Relaxed structures: Pnma Sb2Se3(100) on P21/m Bi2In4S9(001)

1 cell of Sb2Se3(100) on 1 of Bi2In4S9(001), with [010] along [010]; the film is strained by −1.7% and −4.4% in the plane and +3.7% along its normal. The learned potential PET-MAD placed the film on the substrate, for up to three pairs of terminations. DFT then relaxed up to 6 Å on each side of the interface, with the rest of the substrate held and the rest of the film rigid, and the same atoms of each slab alone.

The interface (8 Bi, 16 In, 36 S, 16 Sb and 24 Se atoms), relaxed in r2SCAN+rVV10:
100
Lattice="3.9248 0 0 0 11.127 0 0 0 71.68" pbc="T T F"
S 2.253 0.038 7.392
In 1.527 2.415 7.838
S 3.44 3.932 7.814
In 0.333 10.594 9.041
S 0.827 8.088 9.151
S 0.979 1.736 10.183
In 3.086 3.481 10.66
Bi 2.799 7.756 10.994
S 2.897 10.298 11.226
S 1.104 5.033 11.351
S 2.944 2.372 12.967
S 0.981 8.262 13.309
Bi 0.981 10.908 13.484
In 0.981 3.938 13.79
S 2.944 5.41 14.814
In 2.944 7.962 15.202
S 2.944 10.596 15.286
S 0.981 2.639 16.139
S 0.981 7.976 16.808
In 2.944 3.929 16.927
Bi 0.981 10.96 18.681
S 2.944 1.674 19.027
S 2.944 5.205 19.012
In 0.981 6.854 19.054
S 2.944 8.853 19.404
S 0.981 10.969 21.27
In 2.944 1.841 21.62
S 0.981 7.021 21.647
S 0.981 3.49 21.662
Bi 2.944 8.863 21.992
In 0.981 4.766 23.746
S 2.944 0.719 23.866
S 2.944 6.057 24.535
S 0.981 9.226 25.389
In 0.981 0.733 25.472
S 0.981 3.285 25.86
In 2.944 4.758 26.884
Bi 2.944 8.914 27.19
S 2.944 0.433 27.365
S 0.981 6.323 27.707
S 2.944 3.588 29.166
S 0.981 9.478 29.508
Bi 0.981 0.997 29.683
In 0.981 5.153 29.988
S 2.944 6.626 31.012
In 2.944 9.178 31.4
S 2.944 0.685 31.484
S 0.981 3.854 32.337
S 0.981 9.192 33.007
In 2.944 5.145 33.126
Bi 0.979 1.056 34.824
S 2.941 2.925 35.066
S 2.941 6.428 35.227
In 0.979 8.076 35.283
S 2.942 10.126 35.525
S 0.98 1.184 37.421
In 2.929 3.276 37.566
S 0.979 8.32 37.87
Bi 2.938 10.163 38.086
S 0.967 4.726 38.154
Se 2.934 2.23 40.207
Sb 0.97 3.963 40.921
Se 0.971 10.374 41.12
Se 2.933 5.922 42.281
Sb 2.933 0.417 42.537
Sb 0.97 7.9 43.259
Se 0.971 2.816 43.456
Se 2.933 9.468 44.421
Sb 2.934 4.616 44.577
Se 0.97 6.515 45.468
Se 2.924 1.031 46.469
Sb 0.963 10.389 47.281
Se 0.959 3.892 47.477
Se 2.928 8.483 48.482
Sb 2.923 2.533 48.714
Sb 0.967 6.275 49.433
Se 0.962 0.346 49.665
Se 2.931 4.942 50.685
Sb 2.927 9.551 50.879
Se 0.963 7.785 51.681
Se 2.929 2.233 52.684
Sb 0.966 3.996 53.506
Se 0.965 10.493 53.693
Se 2.925 5.908 54.709
Sb 2.925 0.724 54.925
Sb 0.96 8.109 55.665
Se 0.963 2.915 55.893
Se 2.921 9.454 56.903
Sb 2.922 4.831 57.095
Se 0.96 6.598 57.909
Se 2.924 1.031 58.911
Sb 0.959 10.345 59.767
Se 0.959 3.976 59.999
Se 2.931 8.453 60.981
Sb 2.921 2.492 61.14
Se 0.963 0.383 62.087
Sb 0.964 6.074 62.163
Se 2.926 4.787 63.416
Sb 2.924 9.497 63.352
Se 0.962 7.849 64.312

The strained slab of Pnma Sb2Se3(100) alone (16 Sb and 24 Se atoms), relaxed in r2SCAN+rVV10:
40
Lattice="3.9248 0 0 0 11.127 0 0 0 38.4" pbc="T T F"
Se 2.917 2.279 7.098
Se 0.955 10.346 7.98
Sb 0.954 3.923 8.059
Sb 2.917 0.503 9.235
Se 2.916 5.927 9.321
Sb 0.953 8.054 10.27
Se 0.954 2.883 10.421
Se 2.916 9.538 11.398
Sb 2.916 4.779 11.646
Se 0.954 6.602 12.492
Se 2.913 1.046 13.472
Sb 0.952 10.404 14.284
Se 0.948 3.907 14.479
Se 2.917 8.498 15.484
Sb 2.912 2.548 15.716
Sb 0.956 6.29 16.435
Se 0.951 0.361 16.668
Se 2.92 4.957 17.687
Sb 2.916 9.565 17.881
Se 0.952 7.8 18.683
Se 2.918 2.248 19.686
Sb 0.955 4.011 20.508
Se 0.954 10.508 20.695
Se 2.914 5.923 21.711
Sb 2.914 0.739 21.928
Sb 0.949 8.124 22.668
Se 0.952 2.929 22.896
Se 2.909 9.469 23.906
Sb 2.911 4.846 24.098
Se 0.949 6.613 24.911
Se 2.913 1.046 25.913
Sb 0.948 10.36 26.769
Se 0.948 3.991 27.002
Se 2.92 8.468 27.983
Sb 2.91 2.507 28.143
Se 0.952 0.398 29.09
Sb 0.953 6.089 29.166
Se 2.915 4.802 30.419
Sb 2.912 9.512 30.354
Se 0.951 7.864 31.315

The interface (8 Bi, 16 In, 36 S, 16 Sb and 24 Se atoms), relaxed in r2SCAN+rVV10:
100
Lattice="3.9248 0 0 0 11.127 0 0 0 71.68" pbc="T T F"
S 2.934 2.212 7.387
S 0.987 8.761 7.902
In 0.974 3.622 8.269
S 2.939 5.414 8.685
Bi 0.988 0.069 8.802
In 2.947 7.975 9.502
S 2.95 10.498 10.461
S 0.979 2.996 10.745
In 2.941 4.548 11.13
S 0.984 7.207 11.051
Bi 0.981 10.96 13.176
S 2.944 1.674 13.521
S 2.944 5.205 13.506
In 0.981 6.854 13.549
S 2.944 8.853 13.898
S 0.981 10.969 15.764
In 2.944 1.841 16.114
S 0.981 7.021 16.141
S 0.981 3.49 16.156
Bi 2.944 8.863 16.487
In 0.981 4.766 18.241
S 2.944 0.719 18.36
S 2.944 6.057 19.03
S 0.981 9.226 19.883
In 0.981 0.733 19.966
S 0.981 3.285 20.354
In 2.944 4.758 21.378
Bi 2.944 8.914 21.684
S 2.944 0.433 21.859
S 0.981 6.323 22.201
S 2.944 3.588 23.66
S 0.981 9.478 24.002
Bi 0.981 0.997 24.177
In 0.981 5.153 24.482
S 2.944 6.626 25.507
In 2.944 9.178 25.894
S 2.944 0.685 25.978
S 0.981 3.854 26.831
S 0.981 9.192 27.501
In 2.944 5.145 27.62
Bi 0.981 1.049 29.374
S 2.944 2.89 29.72
S 2.944 6.421 29.705
In 0.981 8.07 29.747
S 2.944 10.069 30.097
S 0.981 1.058 31.963
In 2.944 3.057 32.312
S 0.981 8.237 32.34
S 0.981 4.706 32.355
Bi 2.944 10.078 32.685
In 0.982 5.761 34.549
S 2.945 2.155 34.643
S 2.945 7.135 35.231
S 0.983 10.341 35.528
In 0.983 1.867 36.257
S 0.983 4.46 36.754
Bi 2.946 9.812 37.207
In 2.945 6.018 37.648
S 2.946 1.203 37.93
S 0.982 7.578 38.458
Se 2.943 4.559 40.016
Se 0.981 1.401 40.953
Sb 0.981 6.169 41.045
Se 2.943 8.128 42.286
Sb 2.943 2.472 42.373
Sb 0.979 10.102 43.236
Se 0.981 5.025 43.499
Se 2.942 0.587 44.355
Sb 2.944 6.818 44.594
Se 0.98 8.755 45.455
Se 2.934 3.252 46.457
Sb 0.973 1.483 47.269
Se 0.969 6.113 47.464
Se 2.938 10.704 48.469
Sb 2.933 4.754 48.701
Sb 0.977 8.496 49.42
Se 0.972 2.567 49.652
Se 2.941 7.163 50.672
Sb 2.937 0.644 50.866
Se 0.973 10.006 51.668
Se 2.939 4.454 52.671
Sb 0.976 6.217 53.493
Se 0.975 1.587 53.68
Se 2.935 8.129 54.696
Sb 2.935 2.945 54.912
Sb 0.97 10.33 55.653
Se 0.973 5.136 55.88
Se 2.93 0.548 56.891
Sb 2.932 7.052 57.082
Se 0.97 8.819 57.896
Se 2.934 3.252 58.898
Sb 0.969 1.439 59.754
Se 0.969 6.197 59.987
Se 2.941 10.674 60.968
Sb 2.931 4.713 61.127
Se 0.973 2.604 62.075
Sb 0.974 8.295 62.151
Sb 2.933 0.591 63.339
Se 2.936 7.008 63.404
Se 0.972 10.07 64.299

The interface (8 Bi, 16 In, 36 S, 16 Sb and 24 Se atoms), relaxed in r2SCAN+rVV10:
100
Lattice="3.9248 0 0 0 11.127 0 0 0 76.8" pbc="T T F"
Bi 0.971 10.991 7.809
S 2.934 1.51 8.17
S 0.973 10.216 10.173
In 2.935 0.742 11.074
S 0.974 2.454 11.096
S 2.941 10.638 13.233
In 0.979 3.542 13.266
S 2.941 4.879 13.931
S 0.98 8.017 14.848
In 0.979 10.613 14.86
S 0.981 2.07 15.294
In 2.944 3.542 16.319
Bi 2.944 7.698 16.624
S 2.944 10.344 16.799
S 0.981 5.108 17.141
S 2.944 2.372 18.6
S 0.981 8.262 18.942
Bi 0.981 10.908 19.117
In 0.981 3.938 19.423
S 2.944 5.41 20.447
In 2.944 7.962 20.834
S 2.944 10.596 20.918
S 0.981 2.639 21.771
S 0.981 7.976 22.441
In 2.944 3.929 22.56
Bi 0.981 10.96 24.314
S 2.944 5.205 24.645
S 2.944 1.674 24.66
In 0.981 6.854 24.687
S 2.944 8.853 25.037
S 0.981 10.969 26.903
In 2.944 1.841 27.252
S 0.981 3.49 27.295
S 0.981 7.021 27.28
Bi 2.944 8.863 27.625
In 0.981 4.766 29.379
S 2.944 0.719 29.498
S 2.944 6.057 30.168
S 0.981 9.226 31.021
In 0.981 0.733 31.105
S 0.981 3.285 31.493
In 2.944 4.758 32.517
Bi 2.944 8.914 32.822
S 2.944 0.433 32.998
S 0.981 6.323 33.34
S 2.944 3.588 34.798
S 0.981 9.478 35.14
Bi 0.981 0.997 35.315
In 0.981 5.153 35.621
S 2.946 6.697 36.586
S 2.945 0.715 37.095
In 2.95 9.257 37.071
S 0.986 3.883 38.019
In 2.949 5.25 38.626
S 0.99 9.255 38.719
S 2.96 6.295 40.823
In 1.002 8.01 40.844
S 2.973 9.655 41.805
S 1.014 7.156 43.681
Bi 2.976 8.835 44.149
Se 3.006 3.132 44.676
Se 1.038 0.066 45.578
Sb 1.042 4.774 45.758
Sb 3.001 1.458 46.77
Se 3.007 6.639 47.001
Sb 1.045 8.848 47.966
Se 1.043 3.553 48.124
Se 3.007 10.324 49.047
Sb 3.001 5.47 49.318
Se 1.043 7.326 50.14
Se 3.033 1.797 51.152
Sb 1.072 0.029 51.964
Se 1.069 4.659 52.159
Se 3.037 9.249 53.165
Sb 3.032 3.3 53.397
Sb 1.076 7.042 54.116
Se 1.071 1.113 54.348
Se 3.04 5.708 55.368
Sb 3.036 10.317 55.562
Se 1.072 8.552 56.364
Se 3.038 3 57.367
Sb 1.075 4.763 58.189
Se 1.074 0.132 58.376
Se 3.034 6.674 59.391
Sb 3.034 1.49 59.608
Sb 1.07 8.875 60.348
Se 1.072 3.681 60.576
Se 3.03 10.22 61.586
Sb 3.031 5.597 61.778
Se 1.069 7.365 62.592
Se 3.033 1.797 63.594
Sb 1.068 11.111 64.45
Se 1.068 4.742 64.682
Se 3.04 9.22 65.664
Sb 3.03 3.258 65.823
Se 1.072 1.149 66.77
Sb 1.073 6.84 66.846
Sb 3.033 10.264 68.034
Se 3.035 5.553 68.099
Se 1.071 8.616 68.995
